Relaxed structures from a DFT study of P on Si's site next to interstitial H in SiC (P63mc)

They can include metastable forms and reference structures, such as a clean host or a free molecule. Learned potentials proposed many of the starting structures, and made any amorphous part.

A periodic cell (C80HPSi79, charge +2), relaxed in HSE06:
161
Lattice="-6.1457 10.6446 0 7.6821 -2.6612 -10.0564 -12.2914 -5.3223 0" pbc="T T T"
Si -6.152 0.001 -10.054
Si 0.003 0 -10.054
Si -4.604 2.665 -10.051
Si 1.54 2.658 -10.054
Si 3.067 5.317 -10.052
Si -0.002 -5.307 -10.045
Si -7.702 2.651 -10.034
Si -1.525 2.659 -10.049
Si -3.069 5.328 -10.049
C -6.142 -5.321 -8.163
C -3.069 -5.317 -8.168
C -7.679 -2.662 -8.164
C -4.609 -2.661 -8.181
C -1.542 -2.66 -8.165
C 1.533 -2.662 -8.172
C 4.608 -2.664 -8.175
C -9.219 -0.002 -8.167
C -6.142 -0.001 -8.163
C -3.079 0 -8.167
C -0.001 0 -8.17
C 3.071 0 -8.173
C -10.755 2.656 -8.174
C -7.684 2.66 -8.159
C -4.608 2.664 -8.174
C -1.538 2.66 -8.169
C 1.537 2.66 -8.169
C -6.144 5.326 -8.169
C -3.072 5.323 -8.172
C -0.002 5.321 -8.174
Si -4.599 -6.219 -7.565
Si -6.139 -3.541 -7.569
Si -3.08 -3.543 -7.56
Si -4.61 -0.896 -7.557
Si 4.603 -0.891 -7.56
Si -0.002 -3.546 -7.542
Si -7.686 -0.886 -7.543
Si -1.536 -0.884 -7.544
Si 1.534 -0.888 -7.544
Si -9.222 1.769 -7.539
Si -6.143 1.775 -7.541
Si -3.074 1.775 -7.542
Si 0.001 1.773 -7.542
Si 3.071 1.772 -7.547
Si -7.679 4.437 -7.543
Si -4.607 4.438 -7.54
Si -1.537 4.435 -7.541
Si 1.533 4.434 -7.543
Si -3.076 7.097 -7.544
Si -0.003 7.093 -7.547
C -7.678 -6.203 -5.659
C -9.208 -3.551 -5.652
C -10.757 -0.888 -5.651
C -1.536 -0.886 -5.651
C -12.295 1.773 -5.653
C -6.139 1.763 -5.65
C -3.083 1.761 -5.652
C 0.001 1.773 -5.65
C -10.728 4.416 -5.671
C -7.681 4.443 -5.652
C -4.61 4.434 -5.652
C -1.541 4.431 -5.651
C -6.161 7.096 -5.651
C -3.079 7.098 -5.652
C -6.088 -3.526 -5.632
C -3.126 -3.519 -5.631
C -4.611 -0.956 -5.628
C -7.683 -0.89 -5.647
C 1.539 -0.887 -5.65
C -9.217 1.77 -5.648
Si -6.109 -5.374 -5.127
P -4.601 -2.664 -5.031
Si -7.698 -2.648 -5.029
Si -1.529 -2.646 -5.019
Si -9.227 0 -5.028
Si -6.16 -0.004 -5.018
Si -3.058 -0.003 -5.019
Si 0.004 0.004 -5.029
Si 3.071 0.002 -5.035
Si -10.754 2.645 -5.036
Si -7.681 2.658 -5.027
Si -4.608 2.661 -5.025
Si -1.538 2.657 -5.029
Si 1.534 2.664 -5.03
Si -9.212 5.31 -5.025
Si -6.14 5.322 -5.026
Si -3.073 5.321 -5.029
Si -0.005 5.318 -5.031
Si -4.614 7.984 -5.028
Si -1.54 7.978 -5.037
H -6.424 -4.269 -3.51
C -4.607 -2.666 -3.207
C -12.251 5.364 -3.179
C -9.238 -5.332 -3.142
C -10.758 -2.66 -3.142
C -7.693 -2.67 -3.133
C -12.294 0.006 -3.144
C -9.225 0.01 -3.143
C -6.149 -0.004 -3.141
C -3.075 0.001 -3.143
C -0.007 -0.002 -3.143
C -13.837 2.674 -3.149
C -10.769 2.69 -3.148
C -7.682 2.659 -3.143
C -4.61 2.66 -3.142
C -1.539 2.661 -3.144
C -9.193 5.316 -3.146
C -6.139 5.32 -3.143
C -3.072 5.325 -3.143
C -7.682 7.982 -3.143
C -4.615 7.98 -3.142
Si -10.78 -4.431 -2.507
Si -12.297 -1.771 -2.516
Si -9.24 -1.757 -2.507
Si -6.158 -1.762 -2.507
Si -3.052 -1.76 -2.517
Si -13.831 0.886 -2.514
Si -10.765 0.895 -2.514
Si -7.687 0.89 -2.508
Si -4.61 0.892 -2.51
Si -1.537 0.892 -2.51
Si -15.381 3.537 -2.504
Si -12.317 3.525 -2.506
Si -9.211 3.543 -2.507
Si -6.143 3.547 -2.51
Si -3.073 3.55 -2.512
Si -10.674 6.206 -2.493
Si -7.659 6.208 -2.508
Si -4.606 6.206 -2.51
Si -6.143 8.871 -2.509
Si -7.824 -4.409 -2.422
C -10.758 -4.434 -0.617
C -12.291 -1.773 -0.624
C -9.219 -1.77 -0.621
C -6.139 -1.779 -0.629
C -13.828 0.892 -0.623
C -10.757 0.894 -0.625
C -7.683 0.886 -0.62
C -4.61 0.887 -0.623
C -1.538 0.887 -0.621
C -15.368 3.548 -0.616
C -9.219 3.549 -0.62
C -6.146 3.547 -0.622
C -3.072 3.549 -0.621
C -12.296 3.563 -0.633
C -13.838 6.21 -0.592
C -10.748 6.217 -0.627
C -7.679 6.208 -0.622
C -4.608 6.208 -0.619
C -9.224 8.867 -0.634
C -6.147 8.869 -0.622
Si -10.757 -2.657 -0.002
Si -12.293 0.002 -0.015
Si -9.221 0.006 0.001
Si -6.145 0.004 0
Si -3.076 0.001 -0.004
Si -0.005 -0.004 -0.001
Si -10.754 2.664 -0.001
Si -4.61 2.662 -0.003
Si -1.538 2.663 -0.004
Si -3.073 5.322 -0.002
Si -7.682 7.981 -0.001

A periodic cell (C80HPSi79), relaxed in HSE06:
161
Lattice="-6.1457 10.6446 0 7.6821 -2.6612 -10.0564 -12.2914 -5.3223 0" pbc="T T T"
Si 1.533 -2.661 -10.055
Si -9.214 -0.003 -10.051
Si -0.002 -0.002 -10.054
Si 1.543 2.658 -10.052
Si 0.004 5.323 -10.054
Si -7.662 -2.673 -10.039
Si -1.541 -2.665 -10.046
Si -10.752 2.664 -10.046
C -6.188 -5.315 -8.2
C -3.048 -5.336 -8.199
C -1.558 -2.669 -8.163
C 1.53 -2.662 -8.17
C 4.61 -2.66 -8.172
C -4.64 -2.627 -8.199
C -9.206 -0.013 -8.167
C -6.15 0.011 -8.173
C -3.075 -0.001 -8.171
C -0.007 -0.002 -8.169
C 3.06 -0.002 -8.171
C -10.754 2.678 -8.164
C -7.681 2.66 -8.172
C -4.607 2.663 -8.171
C -1.53 2.662 -8.171
C 1.558 2.658 -8.167
C -6.141 5.323 -8.171
C -3.07 5.323 -8.171
C 0.005 5.324 -8.169
C -7.587 -2.715 -8.133
Si -4.605 -6.155 -7.526
P -5.983 -3.642 -7.485
Si -3.123 -3.579 -7.525
Si -0.013 -3.547 -7.541
Si -7.662 -0.907 -7.537
Si -4.621 -0.863 -7.545
Si -1.544 -0.897 -7.541
Si 1.526 -0.889 -7.541
Si 4.583 -0.89 -7.546
Si -9.22 1.776 -7.542
Si -6.149 1.78 -7.542
Si -3.07 1.776 -7.542
Si 0.008 1.772 -7.541
Si 3.102 1.766 -7.537
Si -7.677 4.433 -7.548
Si -4.608 4.438 -7.543
Si -1.532 4.437 -7.542
Si 1.543 4.433 -7.542
Si -3.076 7.097 -7.542
Si 0.008 7.103 -7.542
H -4.694 -4.387 -6.922
C -7.688 -6.208 -5.655
C -6.169 -3.534 -5.666
C -10.756 -0.886 -5.651
C -4.614 -0.881 -5.653
C -9.22 1.776 -5.65
C -6.149 1.777 -5.651
C -3.075 1.776 -5.651
C -0.003 1.775 -5.651
C -7.683 4.437 -5.653
C -4.611 4.436 -5.652
C -1.538 4.436 -5.651
C -3.075 7.098 -5.652
C -9.226 -3.55 -5.648
C -3.064 -3.539 -5.634
C -7.685 -0.88 -5.648
C -1.539 -0.884 -5.649
C 1.532 -0.887 -5.649
C -12.294 1.774 -5.65
C -10.758 4.423 -5.635
C -6.146 7.097 -5.648
Si -6.148 -5.335 -5.024
Si -4.6 -2.651 -5.023
Si -1.531 -2.656 -5.021
Si -7.707 -2.647 -5.029
Si -9.222 0.005 -5.03
Si -6.149 0.005 -5.025
Si -3.073 0.003 -5.029
Si -0.003 0.001 -5.029
Si 3.068 0 -5.027
Si -10.756 2.654 -5.023
Si -7.684 2.664 -5.029
Si -4.612 2.663 -5.03
Si -1.538 2.662 -5.031
Si 1.531 2.662 -5.03
Si -9.219 5.323 -5.023
Si -6.147 5.324 -5.028
Si -3.075 5.323 -5.032
Si -0.002 5.323 -5.031
Si -4.611 7.982 -5.026
Si -1.538 7.983 -5.031
C -9.22 -5.323 -3.143
C -10.756 -2.661 -3.144
C -7.682 -2.661 -3.146
C -4.615 -2.661 -3.143
C -12.293 0 -3.144
C -9.22 0.001 -3.144
C -6.148 0.001 -3.141
C -3.075 0 -3.142
C -0.002 -0.001 -3.143
C -13.829 2.663 -3.146
C -10.756 2.658 -3.137
C -7.684 2.661 -3.142
C -4.612 2.66 -3.145
C -1.539 2.66 -3.144
C -12.295 5.327 -3.144
C -9.217 5.322 -3.138
C -6.144 5.322 -3.139
C -3.074 5.322 -3.149
C -7.679 7.985 -3.135
C -4.609 7.981 -3.138
Si -10.757 -4.437 -2.515
Si -7.686 -4.434 -2.513
Si -12.293 -1.775 -2.518
Si -9.22 -1.772 -2.515
Si -6.148 -1.772 -2.512
Si -3.071 -1.774 -2.512
Si -13.832 0.888 -2.521
Si -10.755 0.885 -2.512
Si -7.685 0.888 -2.511
Si -4.61 0.887 -2.513
Si -1.536 0.886 -2.514
Si -15.365 3.548 -2.513
Si -12.292 3.547 -2.514
Si -9.219 3.547 -2.511
Si -6.147 3.548 -2.513
Si -3.077 3.55 -2.521
Si -10.753 6.209 -2.513
Si -7.679 6.209 -2.509
Si -4.604 6.206 -2.506
Si -6.143 8.871 -2.507
C -10.755 -4.438 -0.629
C -12.294 -1.773 -0.625
C -9.216 -1.773 -0.628
C -6.145 -1.774 -0.622
C -13.832 0.892 -0.634
C -10.756 0.886 -0.62
C -7.686 0.885 -0.62
C -4.61 0.886 -0.622
C -1.536 0.886 -0.621
C -15.364 3.549 -0.623
C -12.291 3.55 -0.623
C -9.219 3.548 -0.62
C -6.148 3.547 -0.621
C -3.079 3.549 -0.633
C -13.827 6.21 -0.623
C -10.753 6.21 -0.622
C -7.676 6.208 -0.618
C -4.595 6.202 -0.607
C -9.217 8.87 -0.622
C -6.141 8.871 -0.616
Si -10.749 -2.665 -0.01
Si -7.683 -2.66 0
Si -12.302 0.009 -0.025
Si -3.074 -0.001 -0.001
Si -13.829 2.664 -0.003
Si -10.756 2.661 -0.001
Si -4.613 2.66 -0.002
Si -1.55 2.663 -0.026
Si -15.365 5.323 -0.001
Si -12.291 5.324 0
Si -9.215 5.322 0.001
Si -10.754 7.984 0

A periodic cell (C80HPSi79, charge +2), relaxed in DD-r2SCAN (15.1% exact exchange):
161
Lattice="-6.1389 10.6329 0 7.6736 -2.6582 -10.0476 -12.2778 -5.3164 0" pbc="T T T"
Si -0.002 -5.3 -10.036
Si -6.145 0 -10.045
Si 0.003 0 -10.045
Si -7.694 2.648 -10.025
Si -4.598 2.662 -10.043
Si -1.523 2.656 -10.041
Si 1.538 2.655 -10.045
Si -3.065 5.322 -10.041
Si 3.064 5.311 -10.043
C -6.135 -5.315 -8.158
C -3.065 -5.311 -8.162
C -7.67 -2.659 -8.158
C -4.603 -2.657 -8.174
C -1.54 -2.657 -8.158
C 1.532 -2.659 -8.165
C 4.603 -2.66 -8.169
C -9.208 -0.002 -8.161
C -6.135 -0.001 -8.157
C -3.075 0 -8.16
C -0.001 0 -8.163
C 3.069 0 -8.166
C -10.743 2.653 -8.167
C -7.675 2.657 -8.153
C -4.603 2.661 -8.168
C -1.535 2.657 -8.163
C 1.536 2.657 -8.162
C -6.137 5.32 -8.162
C -3.069 5.317 -8.166
C -0.002 5.316 -8.167
Si -4.594 -6.212 -7.558
Si -6.131 -3.537 -7.563
Si -3.077 -3.538 -7.554
Si -4.604 -0.895 -7.552
Si 4.599 -0.889 -7.553
Si -0.002 -3.542 -7.535
Si -7.677 -0.886 -7.536
Si -1.533 -0.883 -7.537
Si 1.533 -0.887 -7.538
Si -9.211 1.768 -7.532
Si -6.136 1.773 -7.534
Si -3.07 1.773 -7.536
Si 0.001 1.772 -7.535
Si 3.068 1.77 -7.541
Si -7.67 4.433 -7.536
Si -4.602 4.433 -7.534
Si -1.535 4.43 -7.535
Si 1.532 4.429 -7.536
Si -3.072 7.089 -7.538
Si -0.003 7.086 -7.54
C -7.667 -6.195 -5.654
C -10.716 4.413 -5.667
C -9.197 -3.546 -5.647
C -6.082 -3.522 -5.628
C -3.121 -3.515 -5.626
C -4.605 -0.953 -5.624
C -10.745 -0.886 -5.646
C -7.675 -0.888 -5.642
C -1.533 -0.885 -5.646
C 1.538 -0.886 -5.645
C -12.281 1.771 -5.649
C -9.207 1.769 -5.643
C -6.132 1.761 -5.645
C -3.079 1.759 -5.648
C 0.002 1.772 -5.646
C -7.671 4.438 -5.647
C -4.605 4.429 -5.647
C -1.539 4.426 -5.647
C -6.153 7.088 -5.646
C -3.074 7.091 -5.648
Si -6.101 -5.366 -5.119
P -4.596 -2.66 -5.026
Si -7.689 -2.645 -5.025
Si -1.526 -2.642 -5.015
Si -9.216 0.001 -5.024
Si -6.153 -0.004 -5.013
Si -3.053 -0.002 -5.015
Si 0.005 0.004 -5.024
Si 3.069 0.002 -5.032
Si -10.742 2.643 -5.031
Si -7.673 2.655 -5.023
Si -4.603 2.658 -5.021
Si -1.536 2.655 -5.025
Si 1.533 2.661 -5.025
Si -9.202 5.304 -5.021
Si -6.133 5.317 -5.022
Si -3.069 5.316 -5.025
Si -0.004 5.313 -5.027
Si -4.608 7.975 -5.023
Si -1.537 7.969 -5.033
H -6.43 -4.271 -3.469
C -4.601 -2.663 -3.203
C -12.228 5.35 -3.181
C -9.228 -5.326 -3.14
C -10.747 -2.657 -3.14
C -7.685 -2.666 -3.131
C -12.281 0.006 -3.142
C -9.214 0.01 -3.141
C -6.142 -0.004 -3.139
C -3.071 0.001 -3.141
C -0.007 -0.002 -3.14
C -13.821 2.671 -3.146
C -10.757 2.687 -3.145
C -7.673 2.656 -3.141
C -4.605 2.657 -3.14
C -1.537 2.658 -3.142
C -9.181 5.31 -3.144
C -6.131 5.314 -3.141
C -3.068 5.319 -3.141
C -7.672 7.973 -3.14
C -4.609 7.972 -3.14
Si -10.769 -4.426 -2.505
Si -12.284 -1.769 -2.514
Si -9.231 -1.754 -2.505
Si -6.151 -1.759 -2.505
Si -3.047 -1.758 -2.515
Si -13.815 0.885 -2.512
Si -10.752 0.894 -2.511
Si -7.678 0.889 -2.506
Si -4.604 0.891 -2.508
Si -1.535 0.892 -2.508
Si -15.363 3.533 -2.502
Si -12.303 3.521 -2.501
Si -9.2 3.539 -2.505
Si -6.136 3.543 -2.508
Si -3.069 3.546 -2.511
Si -10.659 6.198 -2.493
Si -7.649 6.201 -2.506
Si -4.6 6.199 -2.508
Si -6.136 8.861 -2.507
Si -7.825 -4.4 -2.418
C -10.746 -4.429 -0.617
C -12.278 -1.77 -0.624
C -9.209 -1.768 -0.62
C -6.132 -1.777 -0.628
C -13.812 0.891 -0.623
C -10.745 0.893 -0.624
C -7.674 0.885 -0.62
C -4.605 0.886 -0.623
C -1.536 0.887 -0.621
C -15.351 3.544 -0.615
C -9.208 3.545 -0.62
C -6.139 3.544 -0.621
C -3.068 3.545 -0.621
C -12.282 3.558 -0.631
C -13.822 6.203 -0.593
C -10.736 6.21 -0.629
C -7.669 6.201 -0.622
C -4.602 6.201 -0.619
C -9.213 8.857 -0.634
C -6.14 8.859 -0.622
Si -10.745 -2.654 -0.002
Si -12.279 0.002 -0.015
Si -9.211 0.006 0.001
Si -6.137 0.005 0
Si -3.072 0.001 -0.004
Si -0.005 -0.004 -0.001
Si -10.741 2.661 -0.001
Si -4.605 2.66 -0.003
Si -1.536 2.66 -0.005
Si -3.069 5.316 -0.002
Si -7.673 7.972 -0.001

A periodic cell (C80HPSi79), relaxed in DD-r2SCAN (15.1% exact exchange):
161
Lattice="-6.1389 10.6329 0 7.6736 -2.6582 -10.0476 -12.2778 -5.3164 0" pbc="T T T"
Si -7.654 -2.67 -10.031
Si -1.54 -2.663 -10.037
Si 1.531 -2.658 -10.046
Si -9.204 -0.003 -10.042
Si -0.002 -0.002 -10.045
Si -10.74 2.661 -10.037
Si 1.542 2.655 -10.043
Si 0.004 5.317 -10.045
C -6.182 -5.312 -8.194
C -3.044 -5.33 -8.193
C -1.556 -2.667 -8.157
C 1.529 -2.659 -8.163
C 4.605 -2.658 -8.165
C -4.633 -2.622 -8.194
C -9.197 -0.013 -8.161
C -6.143 0.011 -8.166
C -3.072 -0.001 -8.164
C -0.007 -0.002 -8.162
C 3.057 -0.003 -8.165
C -10.742 2.674 -8.157
C -7.672 2.657 -8.165
C -4.602 2.66 -8.164
C -1.528 2.659 -8.164
C 1.555 2.655 -8.161
C -6.135 5.317 -8.164
C -3.066 5.317 -8.164
C 0.005 5.318 -8.162
C -7.584 -2.709 -8.128
Si -4.599 -6.147 -7.52
P -5.973 -3.64 -7.478
Si -3.12 -3.576 -7.519
Si -0.013 -3.544 -7.535
Si -7.654 -0.905 -7.531
Si -4.616 -0.862 -7.539
Si -1.542 -0.896 -7.534
Si 1.524 -0.888 -7.534
Si 4.578 -0.889 -7.54
Si -9.21 1.774 -7.536
Si -6.142 1.777 -7.536
Si -3.067 1.774 -7.536
Si 0.008 1.77 -7.535
Si 3.098 1.764 -7.53
Si -7.669 4.428 -7.541
Si -4.603 4.433 -7.536
Si -1.531 4.432 -7.536
Si 1.541 4.428 -7.535
Si -3.073 7.089 -7.536
Si 0.008 7.095 -7.535
H -4.69 -4.382 -6.93
C -7.68 -6.202 -5.65
C -6.161 -3.531 -5.659
C -9.215 -3.546 -5.643
C -3.062 -3.535 -5.629
C -10.744 -0.886 -5.646
C -7.676 -0.88 -5.643
C -4.609 -0.881 -5.648
C -1.538 -0.884 -5.644
C 1.531 -0.887 -5.644
C -12.281 1.771 -5.645
C -9.21 1.773 -5.645
C -6.142 1.774 -5.646
C -3.072 1.774 -5.647
C -0.003 1.773 -5.646
C -10.746 4.418 -5.63
C -7.675 4.432 -5.648
C -4.606 4.431 -5.647
C -1.536 4.431 -5.647
C -6.14 7.089 -5.643
C -3.072 7.089 -5.647
Si -6.142 -5.33 -5.018
Si -1.529 -2.654 -5.017
Si -7.697 -2.644 -5.025
Si -4.594 -2.648 -5.017
Si -9.211 0.005 -5.026
Si -6.142 0.005 -5.021
Si -3.07 0.003 -5.025
Si -0.003 0 -5.024
Si 3.065 -0.001 -5.022
Si -10.744 2.652 -5.019
Si -7.676 2.661 -5.024
Si -4.607 2.66 -5.026
Si -1.536 2.659 -5.026
Si 1.53 2.659 -5.026
Si -9.208 5.317 -5.017
Si -6.14 5.318 -5.023
Si -3.072 5.317 -5.028
Si -0.002 5.317 -5.026
Si -4.606 7.973 -5.022
Si -1.537 7.973 -5.027
C -9.21 -5.317 -3.141
C -10.744 -2.659 -3.142
C -7.674 -2.658 -3.143
C -4.61 -2.658 -3.139
C -12.279 0 -3.142
C -9.21 0.001 -3.142
C -6.141 0.001 -3.138
C -3.072 0 -3.14
C -0.002 -0.002 -3.141
C -13.814 2.66 -3.144
C -10.744 2.655 -3.135
C -7.675 2.658 -3.139
C -4.607 2.657 -3.142
C -1.537 2.657 -3.142
C -12.281 5.32 -3.14
C -9.207 5.316 -3.134
C -6.137 5.316 -3.136
C -3.071 5.316 -3.146
C -7.671 7.976 -3.133
C -4.604 7.972 -3.136
Si -10.745 -4.432 -2.513
Si -7.677 -4.429 -2.51
Si -12.279 -1.773 -2.516
Si -9.209 -1.77 -2.513
Si -6.142 -1.77 -2.509
Si -3.068 -1.772 -2.51
Si -13.816 0.887 -2.519
Si -10.743 0.884 -2.51
Si -7.676 0.886 -2.509
Si -4.605 0.886 -2.511
Si -1.535 0.884 -2.512
Si -15.348 3.544 -2.51
Si -12.278 3.542 -2.512
Si -9.209 3.543 -2.508
Si -6.141 3.544 -2.51
Si -3.073 3.546 -2.518
Si -10.742 6.202 -2.51
Si -7.67 6.202 -2.506
Si -4.6 6.199 -2.504
Si -6.136 8.861 -2.505
C -10.743 -4.433 -0.628
C -12.281 -1.771 -0.624
C -9.206 -1.772 -0.628
C -6.139 -1.772 -0.622
C -13.817 0.891 -0.634
C -10.744 0.885 -0.62
C -7.678 0.884 -0.619
C -4.605 0.885 -0.621
C -1.534 0.884 -0.621
C -15.347 3.545 -0.622
C -12.278 3.546 -0.623
C -9.209 3.543 -0.62
C -6.141 3.542 -0.621
C -3.076 3.545 -0.633
C -13.812 6.203 -0.622
C -10.741 6.203 -0.621
C -7.668 6.201 -0.617
C -4.591 6.195 -0.607
C -9.207 8.86 -0.621
C -6.134 8.861 -0.615
Si -10.737 -2.663 -0.01
Si -7.674 -2.657 0
Si -12.288 0.009 -0.026
Si -3.07 -0.001 -0.001
Si -13.814 2.661 -0.003
Si -10.744 2.658 -0.001
Si -4.608 2.657 -0.002
Si -1.548 2.66 -0.026
Si -15.349 5.317 0
Si -12.278 5.318 0
Si -9.205 5.316 0.001
Si -10.743 7.975 0

A periodic cell (C80HPSi79, charge +2), relaxed in r2SCAN:
161
Lattice="-6.1558 10.6621 0 7.6947 -2.6655 -10.0771 -12.3115 -5.3311 0" pbc="T T T"
Si -0.002 -5.314 -10.065
Si -1.541 -2.659 -10.076
Si -6.162 0 -10.074
Si 0.003 0 -10.075
Si -7.715 2.655 -10.054
Si -4.611 2.669 -10.073
Si -1.527 2.663 -10.07
Si 1.543 2.663 -10.075
Si -3.073 5.337 -10.071
Si 3.073 5.326 -10.073
C -6.152 -5.329 -8.182
C -3.074 -5.326 -8.186
C -7.691 -2.666 -8.182
C -4.616 -2.665 -8.199
C -1.544 -2.664 -8.182
C 1.537 -2.667 -8.189
C 4.616 -2.668 -8.193
C -9.234 -0.002 -8.185
C -6.152 -0.001 -8.181
C -3.083 0 -8.185
C -0.001 0 -8.187
C 3.077 0 -8.19
C -10.772 2.661 -8.192
C -7.696 2.665 -8.177
C -4.615 2.669 -8.192
C -1.54 2.665 -8.187
C 1.54 2.664 -8.187
C -6.154 5.335 -8.186
C -3.077 5.332 -8.19
C -0.002 5.33 -8.191
Si -4.607 -6.229 -7.58
Si -0.002 -3.551 -7.557
Si -6.148 -3.547 -7.586
Si -3.085 -3.548 -7.577
Si -7.698 -0.888 -7.559
Si -4.617 -0.898 -7.574
Si -1.537 -0.885 -7.559
Si 1.538 -0.889 -7.56
Si 4.612 -0.892 -7.575
Si -9.237 1.772 -7.555
Si -6.153 1.777 -7.557
Si -3.078 1.778 -7.559
Si 0.001 1.776 -7.557
Si 3.077 1.775 -7.563
Si -7.691 4.445 -7.558
Si -4.614 4.445 -7.557
Si -1.539 4.442 -7.557
Si 1.536 4.441 -7.558
Si -3.08 7.109 -7.56
Si -0.003 7.105 -7.562
C -7.689 -6.213 -5.671
C -9.223 -3.556 -5.664
C -10.774 -0.889 -5.663
C -7.696 -0.891 -5.658
C -1.537 -0.887 -5.663
C 1.542 -0.888 -5.662
C -12.315 1.776 -5.665
C -9.232 1.774 -5.66
C -6.149 1.766 -5.662
C -3.087 1.764 -5.665
C 0.002 1.777 -5.663
C -10.745 4.424 -5.685
C -4.617 4.441 -5.664
C -1.543 4.438 -5.664
C -7.692 4.45 -5.664
C -6.17 7.108 -5.663
C -3.083 7.11 -5.665
C -6.1 -3.533 -5.645
C -3.128 -3.526 -5.644
C -4.618 -0.954 -5.641
Si -6.117 -5.38 -5.134
Si -7.71 -2.652 -5.04
P -4.608 -2.668 -5.041
Si -1.529 -2.649 -5.029
Si -9.242 0.001 -5.038
Si -6.17 -0.004 -5.028
Si -3.061 -0.002 -5.029
Si 0.005 0.004 -5.039
Si 3.077 0.002 -5.047
Si -10.772 2.651 -5.046
Si -7.694 2.662 -5.038
Si -4.615 2.666 -5.035
Si -1.54 2.662 -5.039
Si 1.537 2.669 -5.04
Si -9.227 5.318 -5.036
Si -6.15 5.331 -5.036
Si -3.078 5.33 -5.039
Si -0.004 5.327 -5.041
Si -4.62 7.997 -5.038
Si -1.541 7.992 -5.047
H -6.452 -4.283 -3.468
C -4.613 -2.67 -3.211
C -12.314 0.006 -3.151
C -9.24 0.01 -3.15
C -3.08 0.001 -3.15
C -13.859 2.678 -3.155
C -10.786 2.694 -3.154
C -7.694 2.663 -3.15
C -1.542 2.666 -3.151
C -9.205 5.324 -3.154
C -6.147 5.328 -3.15
C -3.077 5.334 -3.151
C -12.258 5.363 -3.192
C -9.255 -5.341 -3.149
C -10.777 -2.664 -3.149
C -7.707 -2.673 -3.14
C -6.159 -0.004 -3.148
C -0.007 -0.002 -3.15
C -4.617 2.664 -3.15
C -7.693 7.995 -3.15
C -4.622 7.993 -3.149
Si -10.8 -4.438 -2.512
Si -12.318 -1.773 -2.521
Si -9.257 -1.758 -2.512
Si -6.168 -1.764 -2.512
Si -3.055 -1.762 -2.522
Si -13.853 0.887 -2.52
Si -10.782 0.897 -2.519
Si -7.699 0.892 -2.513
Si -4.617 0.893 -2.515
Si -1.539 0.894 -2.516
Si -15.405 3.542 -2.509
Si -12.337 3.531 -2.508
Si -9.225 3.548 -2.512
Si -6.153 3.553 -2.516
Si -3.077 3.555 -2.518
Si -10.687 6.215 -2.5
Si -7.669 6.218 -2.514
Si -4.613 6.216 -2.516
Si -6.152 8.886 -2.514
Si -7.851 -4.41 -2.424
C -10.775 -4.441 -0.619
C -12.311 -1.775 -0.626
C -9.234 -1.772 -0.622
C -6.149 -1.782 -0.63
C -13.851 0.894 -0.625
C -10.774 0.895 -0.626
C -7.695 0.888 -0.622
C -4.617 0.889 -0.625
C -1.54 0.889 -0.623
C -15.393 3.554 -0.617
C -12.316 3.567 -0.632
C -9.233 3.555 -0.622
C -6.155 3.553 -0.623
C -3.077 3.555 -0.623
C -13.861 6.221 -0.595
C -10.765 6.227 -0.631
C -7.69 6.218 -0.624
C -4.615 6.218 -0.621
C -9.238 8.882 -0.636
C -6.157 8.883 -0.623
Si -10.775 -2.661 -0.001
Si -12.313 0.002 -0.015
Si -6.154 0.005 0.001
Si -3.08 0.002 -0.004
Si -0.005 -0.004 -0.001
Si -10.771 2.668 -0.001
Si -4.617 2.667 -0.003
Si -1.54 2.667 -0.005
Si -3.078 5.331 -0.002
Si -7.694 7.994 -0.001
